Relaxed structures from a DFT study of IrF adsorbed on Ir(111) precovered with 2.9 I per nm²

They can include metastable forms and reference structures, such as a clean host or a free molecule. Learned potentials proposed many of the starting structures, and made any amorphous part.

A slab (FI3Ir97), relaxed in rev-vdW-DF2 with the first 64 atoms held:
101
Lattice="10.9144 0 0 -5.4572 9.4522 0 0 0 27.5" pbc="T T F"
Ir 1.364 0.788 6
Ir 4.093 0.788 6
Ir 6.822 0.788 6
Ir 9.55 0.788 6
Ir 0 3.151 6
Ir 2.729 3.151 6
Ir 5.457 3.151 6
Ir 8.186 3.151 6
Ir -1.364 5.514 6
Ir 1.364 5.514 6
Ir 4.093 5.514 6
Ir 6.822 5.514 6
Ir -2.729 7.877 6
Ir 0 7.877 6
Ir 2.729 7.877 6
Ir 5.457 7.877 6
Ir 0 0 8.228
Ir 2.729 0 8.228
Ir 5.457 0 8.228
Ir 8.186 0 8.228
Ir -1.364 2.363 8.228
Ir 1.364 2.363 8.228
Ir 4.093 2.363 8.228
Ir 6.822 2.363 8.228
Ir -2.729 4.726 8.228
Ir 0 4.726 8.228
Ir 2.729 4.726 8.228
Ir 5.457 4.726 8.228
Ir -4.093 7.089 8.228
Ir -1.364 7.089 8.228
Ir 1.364 7.089 8.228
Ir 4.093 7.089 8.228
Ir 0 1.575 10.456
Ir 2.729 1.575 10.456
Ir 5.457 1.575 10.456
Ir 8.186 1.575 10.456
Ir -1.364 3.938 10.456
Ir 1.364 3.938 10.456
Ir 4.093 3.938 10.456
Ir 6.822 3.938 10.456
Ir -2.729 6.301 10.456
Ir 0 6.301 10.456
Ir 2.729 6.301 10.456
Ir 5.457 6.301 10.456
Ir -4.093 8.665 10.456
Ir -1.364 8.665 10.456
Ir 1.364 8.665 10.456
Ir 4.093 8.665 10.456
Ir 1.364 0.788 12.684
Ir 4.093 0.788 12.684
Ir 6.822 0.788 12.684
Ir 9.55 0.788 12.684
Ir 0 3.151 12.684
Ir 2.729 3.151 12.684
Ir 5.457 3.151 12.684
Ir 8.186 3.151 12.684
Ir -1.364 5.514 12.684
Ir 1.364 5.514 12.684
Ir 4.093 5.514 12.684
Ir 6.822 5.514 12.684
Ir -2.729 7.877 12.684
Ir 0 7.877 12.684
Ir 2.729 7.877 12.684
Ir 5.457 7.877 12.684
Ir 5.468 0.014 14.916
Ir 1.372 2.36 14.895
Ir 4.11 2.359 14.907
Ir 6.825 2.359 14.873
Ir 9.541 2.355 14.896
Ir 0.018 4.729 14.93
Ir 2.738 4.72 14.893
Ir 8.179 4.713 14.908
Ir -4.09 7.088 14.887
Ir -1.36 7.088 14.892
Ir 1.366 7.095 14.889
Ir 4.098 7.087 14.899
Ir -5.448 9.447 14.889
Ir 5.464 4.72 14.954
Ir -2.72 9.447 14.96
Ir 2.737 9.448 14.953
Ir 2.733 1.542 17.102
Ir -0.005 1.585 17.064
Ir 5.442 1.557 17.122
Ir -1.348 3.935 17.075
Ir 1.329 3.948 17.109
Ir 4.11 3.961 17.096
Ir -2.717 6.274 17.064
Ir -0.001 6.253 17.104
Ir 2.732 6.293 17.059
Ir 5.471 6.268 17.102
Ir -4.053 8.673 17.106
Ir -1.378 8.671 17.108
Ir 1.405 8.655 17.098
Ir 4.082 8.674 17.108
Ir 8.279 1.544 17.152
Ir 6.848 4.005 17.155
Ir 6.854 2.358 18.986
I 2.724 3.16 19.336
I 0.012 7.854 19.336
I 5.463 7.866 19.338
F 6.826 2.339 20.881

A slab (FI3Ir97), relaxed in rev-vdW-DF2 with the first 64 atoms held:
101
Lattice="10.9144 0 0 -5.4572 9.4522 0 0 0 27.5" pbc="T T F"
Ir 1.364 0.788 6
Ir 4.093 0.788 6
Ir 6.822 0.788 6
Ir 9.55 0.788 6
Ir 0 3.151 6
Ir 2.729 3.151 6
Ir 5.457 3.151 6
Ir 8.186 3.151 6
Ir -1.364 5.514 6
Ir 1.364 5.514 6
Ir 4.093 5.514 6
Ir 6.822 5.514 6
Ir -2.729 7.877 6
Ir 0 7.877 6
Ir 2.729 7.877 6
Ir 5.457 7.877 6
Ir 0 0 8.228
Ir 2.729 0 8.228
Ir 5.457 0 8.228
Ir 8.186 0 8.228
Ir -1.364 2.363 8.228
Ir 1.364 2.363 8.228
Ir 4.093 2.363 8.228
Ir 6.822 2.363 8.228
Ir -2.729 4.726 8.228
Ir 0 4.726 8.228
Ir 2.729 4.726 8.228
Ir 5.457 4.726 8.228
Ir -4.093 7.089 8.228
Ir -1.364 7.089 8.228
Ir 1.364 7.089 8.228
Ir 4.093 7.089 8.228
Ir 0 1.575 10.456
Ir 2.729 1.575 10.456
Ir 5.457 1.575 10.456
Ir 8.186 1.575 10.456
Ir -1.364 3.938 10.456
Ir 1.364 3.938 10.456
Ir 4.093 3.938 10.456
Ir 6.822 3.938 10.456
Ir -2.729 6.301 10.456
Ir 0 6.301 10.456
Ir 2.729 6.301 10.456
Ir 5.457 6.301 10.456
Ir -4.093 8.665 10.456
Ir -1.364 8.665 10.456
Ir 1.364 8.665 10.456
Ir 4.093 8.665 10.456
Ir 1.364 0.788 12.684
Ir 4.093 0.788 12.684
Ir 6.822 0.788 12.684
Ir 9.55 0.788 12.684
Ir 0 3.151 12.684
Ir 2.729 3.151 12.684
Ir 5.457 3.151 12.684
Ir 8.186 3.151 12.684
Ir -1.364 5.514 12.684
Ir 1.364 5.514 12.684
Ir 4.093 5.514 12.684
Ir 6.822 5.514 12.684
Ir -2.729 7.877 12.684
Ir 0 7.877 12.684
Ir 2.729 7.877 12.684
Ir 5.457 7.877 12.684
Ir 0.007 0.013 14.906
Ir 5.467 0.011 14.917
Ir 8.176 0.005 14.929
Ir 1.365 2.361 14.894
Ir 4.111 2.373 14.927
Ir 6.824 2.359 14.876
Ir 9.543 2.353 14.91
Ir -0.001 4.732 14.915
Ir 2.728 4.714 14.917
Ir 5.474 4.713 14.912
Ir 8.192 4.701 14.935
Ir -1.359 7.089 14.889
Ir 1.381 7.085 14.917
Ir 4.098 7.083 14.891
Ir 6.811 7.073 14.906
Ir -2.707 9.441 14.905
Ir 0.029 1.514 17.105
Ir 8.256 1.521 17.139
Ir 2.746 1.55 17.069
Ir 5.406 1.55 17.14
Ir 1.396 3.934 17.09
Ir 4.087 3.9 17.098
Ir -1.378 3.963 17.101
Ir 6.844 3.99 17.143
Ir -2.737 6.299 17.072
Ir -0.002 6.278 17.088
Ir 2.725 6.311 17.092
Ir 5.509 6.334 17.106
Ir -4.082 8.653 17.076
Ir -1.41 8.68 17.107
Ir 1.416 8.663 17.099
Ir 4.121 8.671 17.069
Ir 6.842 2.344 18.98
I 0.036 3.136 19.326
I 4.102 5.531 19.327
I -0.012 7.861 19.324
F 6.847 2.337 20.876

A slab (FI3Ir97), relaxed in rev-vdW-DF2 with the first 64 atoms held:
101
Lattice="10.9144 0 0 -5.4572 9.4522 0 0 0 27.5" pbc="T T F"
Ir 1.364 0.788 6
Ir 4.093 0.788 6
Ir 6.822 0.788 6
Ir 9.55 0.788 6
Ir 0 3.151 6
Ir 2.729 3.151 6
Ir 5.457 3.151 6
Ir 8.186 3.151 6
Ir -1.364 5.514 6
Ir 1.364 5.514 6
Ir 4.093 5.514 6
Ir 6.822 5.514 6
Ir -2.729 7.877 6
Ir 0 7.877 6
Ir 2.729 7.877 6
Ir 5.457 7.877 6
Ir 0 0 8.228
Ir 2.729 0 8.228
Ir 5.457 0 8.228
Ir 8.186 0 8.228
Ir -1.364 2.363 8.228
Ir 1.364 2.363 8.228
Ir 4.093 2.363 8.228
Ir 6.822 2.363 8.228
Ir -2.729 4.726 8.228
Ir 0 4.726 8.228
Ir 2.729 4.726 8.228
Ir 5.457 4.726 8.228
Ir -4.093 7.089 8.228
Ir -1.364 7.089 8.228
Ir 1.364 7.089 8.228
Ir 4.093 7.089 8.228
Ir 0 1.575 10.456
Ir 2.729 1.575 10.456
Ir 5.457 1.575 10.456
Ir 8.186 1.575 10.456
Ir -1.364 3.938 10.456
Ir 1.364 3.938 10.456
Ir 4.093 3.938 10.456
Ir 6.822 3.938 10.456
Ir -2.729 6.301 10.456
Ir 0 6.301 10.456
Ir 2.729 6.301 10.456
Ir 5.457 6.301 10.456
Ir -4.093 8.665 10.456
Ir -1.364 8.665 10.456
Ir 1.364 8.665 10.456
Ir 4.093 8.665 10.456
Ir 1.364 0.788 12.684
Ir 4.093 0.788 12.684
Ir 6.822 0.788 12.684
Ir 9.55 0.788 12.684
Ir 0 3.151 12.684
Ir 2.729 3.151 12.684
Ir 5.457 3.151 12.684
Ir 8.186 3.151 12.684
Ir -1.364 5.514 12.684
Ir 1.364 5.514 12.684
Ir 4.093 5.514 12.684
Ir 6.822 5.514 12.684
Ir -2.729 7.877 12.684
Ir 0 7.877 12.684
Ir 2.729 7.877 12.684
Ir 5.457 7.877 12.684
Ir 0.01 0.009 14.915
Ir 5.469 0.013 14.915
Ir 1.365 2.36 14.895
Ir 4.11 2.358 14.896
Ir 6.825 2.358 14.872
Ir 9.542 2.354 14.908
Ir 0.001 4.731 14.916
Ir 2.721 4.715 14.908
Ir 5.478 4.73 14.927
Ir 8.193 4.704 14.936
Ir -4.091 7.085 14.889
Ir -1.36 7.088 14.893
Ir 1.364 7.094 14.891
Ir 4.1 7.087 14.893
Ir -2.722 9.431 14.937
Ir 2.736 9.446 14.953
Ir 8.241 1.536 17.139
Ir 0.022 1.551 17.087
Ir 2.763 1.572 17.069
Ir 5.406 1.57 17.136
Ir 1.43 3.945 17.112
Ir 4.084 3.94 17.074
Ir -1.378 3.961 17.1
Ir -2.719 6.284 17.067
Ir 0.014 6.273 17.089
Ir 2.743 6.271 17.063
Ir 5.462 6.259 17.1
Ir -4.043 8.673 17.108
Ir -1.384 8.684 17.107
Ir 1.408 8.653 17.098
Ir 4.078 8.666 17.107
Ir 6.82 4.003 17.154
Ir 6.833 2.357 18.988
I 0.031 3.132 19.328
I 0.011 7.848 19.332
I 5.465 7.849 19.333
F 6.85 2.329 20.882
